Relaxed surfaces of NbSe2 (P63/mmc)

Miller indices refer to the conventional cell with roughly a = 3.5 Å, c = 13.5 Å. A slab's termination, or an adsorbate's site, needn't be the most stable one. Unless it was free, the lattice is the bulk crystal's, which may come from another functional.

A (0001) slab (2 Nb and 4 Se atoms, net moment 1.8 μB), relaxed in r2SCAN+rVV10:
6
Lattice="3.4721 0 0 -1.7361 3.007 0 0 0 24.6137" pbc="T T F"
Se 0 2.005 7.377
Nb 1.736 1.002 9.05
Se 0 2.005 10.718
Se 1.736 1.002 13.896
Nb 0 2.005 15.564
Se 1.736 1.002 17.236
